Relaxed surfaces of CaCu2O4 (Ccce)

Miller indices refer to the conventional cell with roughly a = 6.2 Å, b = 10.7 Å, c = 5.3 Å. A slab's termination, or an adsorbate's site, needn't be the most stable one. Unless it was free, the lattice is the bulk crystal's, which may come from another functional.

A (110) slab (4 Ca, 8 Cu and 16 O atoms), relaxed in r2SCAN with the first 14 atoms held:
28
Lattice="5.2717 0 0 0 6.217 0 0 0 24.374" pbc="T T F"
O 0.288 5.909 10.238
O 2.924 5.93 10.202
Cu 1.607 0.777 10.841
Cu 4.243 0.777 10.841
Ca 3.954 3.886 10.841
O 0.288 1.863 11.444
O 2.924 1.842 11.48
O 2.348 4.375 12.894
O 4.984 4.354 12.93
Ca 1.318 2.331 13.533
Cu 1.029 5.44 13.533
Cu 3.665 5.44 13.533
O 4.984 0.308 14.136
O 2.348 0.287 14.172
O 2.535 1.216 7.622
O 5.227 1.196 7.662
Cu 3.884 2.337 8.061
Cu 1.243 2.359 8.129
Ca 1.356 5.508 8.266
O 2.584 3.511 8.577
O 5.179 3.511 8.595
O 0.092 2.706 15.779
O 2.688 2.706 15.797
Ca 3.915 0.709 16.108
Cu 4.029 3.858 16.245
Cu 1.388 3.88 16.313
O 0.044 5.021 16.712
O 2.737 5.001 16.752

A (011) slab (10 Ca, 20 Cu and 40 O atoms), relaxed in r2SCAN:
70
Lattice="6.2177 0 0 0 11.9889 0 0 0 26.3379" pbc="T T F"
O 3.918 5.849 7.664
O 2.3 11.843 7.664
O 4.952 0.101 8.239
Cu 2.562 4.778 8.151
O 1.266 6.096 8.239
Cu 3.656 10.773 8.151
O 3.98 3.684 8.71
O 2.238 9.678 8.71
Ca 5.836 2.234 8.884
Ca 0.382 8.228 8.884
Cu 4.605 5.32 9.234
Cu 1.613 11.314 9.234
O 1.331 3.884 9.262
O 4.886 9.878 9.262
O 1.275 0.989 9.904
O 4.942 6.983 9.904
Cu 1.289 5.582 9.974
Cu 4.929 11.577 9.974
O 4.571 1.298 10.602
O 1.646 7.292 10.602
Ca 3.019 3.143 10.925
Ca 3.199 9.137 10.925
O 4.889 4.725 10.97
O 1.328 10.72 10.97
Cu 1.433 0.426 11.617
Cu 4.785 6.421 11.617
O 1.592 5.042 11.694
O 4.626 11.037 11.694
Cu 4.61 0.752 12.333
O 1.447 2.118 12.293
Cu 1.608 6.747 12.333
O 4.77 8.112 12.293
O 4.557 2.44 12.992
O 1.661 8.435 12.992
Ca 6.184 4.156 13.169
Ca 0.034 10.151 13.169
O 4.557 5.872 13.346
O 1.661 11.867 13.346
O 4.77 0.2 14.045
Cu 1.608 1.566 14.005
O 1.447 6.195 14.045
Cu 4.61 7.56 14.005
O 1.592 3.27 14.644
O 4.626 9.265 14.644
Cu 4.785 1.892 14.721
Cu 1.433 7.886 14.721
O 4.889 3.587 15.368
Ca 3.019 5.17 15.413
O 1.328 9.582 15.368
Ca 3.199 11.164 15.413
O 1.646 1.02 15.736
O 4.571 7.015 15.736
O 4.942 1.329 16.434
Cu 1.289 2.73 16.364
O 1.275 7.324 16.434
Cu 4.929 8.725 16.364
Cu 4.605 2.993 17.104
O 1.331 4.429 17.076
Cu 1.613 8.987 17.104
O 4.886 10.423 17.076
Ca 0.382 0.084 17.454
Ca 5.836 6.079 17.454
O 3.98 4.629 17.628
O 2.238 10.623 17.628
O 1.266 2.217 18.098
O 4.952 8.211 18.098
Cu 2.562 3.534 18.187
Cu 3.656 9.529 18.187
O 3.918 2.464 18.674
O 2.3 8.458 18.674

A (112) slab (10 Ca, 20 Cu and 40 O atoms), relaxed in r2SCAN with the first 24 atoms held:
70
Lattice="6.217 0 0 -0.0014 11.99 0 0 0 26.1922" pbc="T T F"
O 2.82 4.086 11.343
Ca 5.439 7.783 11.321
O 5.907 10.113 11.327
Cu 5.44 1.915 11.58
Cu 2.33 7.91 11.58
Cu 3.885 5.238 12.245
Cu 0.776 11.233 12.245
O 0.287 3.068 12.482
O 3.416 9.031 12.498
Ca 3.884 11.36 12.504
O 4.375 1.921 13.043
O 1.245 7.948 13.028
O 1.842 0.397 13.149
O 4.97 6.36 13.164
Ca 2.331 2.947 13.688
O 2.8 5.277 13.695
O 5.928 11.24 13.71
Cu 5.44 3.074 13.947
Cu 2.33 9.069 13.947
Cu 0.777 0.402 14.612
Cu 3.885 6.397 14.612
O 3.395 10.222 14.849
O 0.308 4.195 14.865
Ca 0.777 6.524 14.872
O 5.831 2.133 7.647
O 2.451 8.727 7.699
Cu 4.209 2.898 7.858
Cu 0.76 9.344 7.851
O 3.756 1.03 8.013
O 0.417 7.604 8.15
O 1.328 11.12 8.217
Ca 1.643 1.44 8.355
O 4.882 4.486 8.368
O 2.637 3.524 8.642
O 5.462 9.967 8.651
Cu 1.965 7.611 9.042
Cu 5.183 1.243 9.097
Ca 3.385 10.368 9.062
Cu 3.774 4.404 9.771
Cu 0.448 10.715 9.77
O 0.3 1.95 10.131
O 3.395 8.073 10.125
Ca 0.763 4.402 10.265
O 1.286 6.793 10.56
O 4.472 0.656 10.663
O 4.944 5.324 10.799
O 1.88 11.199 10.798
O 4.336 3.109 15.394
O 1.271 8.984 15.393
O 1.745 1.662 15.529
O 4.93 7.515 15.632
Ca 5.453 9.906 15.927
O 5.917 0.368 16.061
O 2.821 6.235 16.068
Cu 5.768 3.593 16.423
Cu 2.441 9.903 16.421
Cu 1.034 1.075 17.095
Ca 2.831 3.94 17.13
Cu 4.25 6.697 17.151
O 0.753 4.341 17.541
O 3.579 10.784 17.55
Ca 4.574 0.878 17.837
O 1.333 9.821 17.824
O 4.887 3.188 17.976
O 5.799 6.704 18.042
O 2.461 1.288 18.18
Cu 5.456 4.964 18.341
Cu 2.007 11.409 18.334
O 0.386 0.185 18.545
O 3.765 5.581 18.493

A (111) slab (6 Ca, 12 Cu and 24 O atoms), relaxed in r2SCAN with the first 16 atoms held:
42
Lattice="6.217 0 0 3.1078 7.5355 0 0 0 26.9494" pbc="T T F"
Cu 3.885 1.762 11.385
Cu 8.547 5.933 11.798
O 4.97 3.115 11.906
O 3.395 7.311 12.292
O 2.8 2.254 12.749
O 7.483 6.398 13.185
Cu 3.885 3.606 13.268
Ca 2.331 0.04 13.475
Ca 6.994 3.808 13.475
Cu 5.44 0.242 13.681
O 4.95 4.985 13.764
O 6.525 1.594 14.2
O 2.82 4.072 14.658
O 4.354 0.732 15.044
Cu 3.885 5.45 15.152
Cu 5.44 2.086 15.565
O 3.53 3.55 8.641
O 2.575 0.123 8.749
O 6.759 5.367 8.665
Cu 3.101 1.83 8.915
O 1.379 2.615 9.296
Cu 2.206 4.263 9.616
Ca 5.512 3.755 9.667
O 4.775 1.451 9.802
Cu 6.493 6.545 9.933
Ca 0.679 0.425 10.031
O 3.296 5.599 10.281
O 7.194 5.012 11.021
O 2.863 0.249 11.221
O 6.461 3.598 15.728
O 5.238 6.371 15.929
O 2.92 5.784 16.669
Ca 2.429 3.422 16.918
Cu 5.94 4.837 17.017
O 4.549 2.397 17.148
Ca 3.813 0.092 17.283
Cu 4.01 7.12 17.334
O 1.729 1.232 17.654
Cu 6.224 2.018 18.035
O 6.75 3.724 18.2
O 5.795 0.298 18.308
O 5.674 6.016 18.284

A (111) slab (10 Ca, 20 Cu and 40 O atoms), relaxed in r2SCAN with the first 16 atoms held:
70
Lattice="6.217 0 0 3.1078 7.5355 0 0 0 34.4832" pbc="T T F"
Cu 3.885 5.45 15.152
Cu 5.44 2.086 15.565
O 4.97 6.803 15.673
O 6.504 3.464 16.059
O 2.8 5.942 16.516
O 4.375 2.551 16.952
Cu 3.885 7.294 17.035
Ca 2.331 3.728 17.242
Ca 6.994 7.496 17.242
Cu 5.44 3.93 17.448
O 1.842 1.137 17.531
O 6.525 5.282 17.967
O 5.93 0.225 18.425
O 4.354 4.42 18.811
Cu 0.777 1.602 18.919
Cu 5.44 5.774 19.331
O 2.563 0.237 8.676
O 6.805 5.371 8.664
Cu 3.118 1.941 8.914
O 1.414 2.724 8.883
O 3.658 3.646 8.855
Cu 2.121 4.52 9.051
O 4.738 1.453 9.78
Ca 5.649 3.708 9.763
Ca 0.649 0.505 9.934
Cu 6.377 6.614 9.892
O 2.912 5.923 9.992
O 6.832 5.253 11.132
O 2.757 0.29 11.178
Cu 3.843 1.73 11.364
Cu 8.317 6.114 11.619
O 4.955 3.092 11.885
O 3.358 7.308 12.234
O 2.778 2.285 12.738
Cu 3.887 3.608 13.255
O 7.552 6.345 13.261
Ca 2.335 0.03 13.491
Ca 6.984 3.922 13.565
Cu 5.466 0.229 13.685
O 4.943 4.995 13.763
O 6.513 1.633 14.173
O 2.835 4.059 14.664
O 4.374 0.719 15.049
O 1.843 2.969 19.434
O 6.49 7.165 19.819
O 5.921 2.055 20.31
O 4.382 6.228 20.721
Cu 6.968 3.459 20.798
Ca 8.558 7.301 20.919
Ca 3.881 3.658 20.993
Cu 2.33 0.08 21.228
O 7.99 4.878 21.223
O 3.439 1.403 21.745
O 5.967 3.916 22.249
O 1.262 0.596 22.598
Cu 7.224 5.109 22.864
Cu 2.374 1.958 23.119
O 3.46 3.398 23.305
O 2.493 5.971 23.352
Ca 5.568 3.183 24.549
O 6.412 5.3 24.491
Cu 2.948 4.609 24.591
O 1.479 2.235 24.703
Ca 3.676 7.516 24.72
Cu 7.204 6.703 25.432
O 2.559 0.042 25.628
O 4.803 0.964 25.6
Cu 3.099 1.747 25.569
O 3.654 3.451 25.807
O 2.52 5.852 25.82
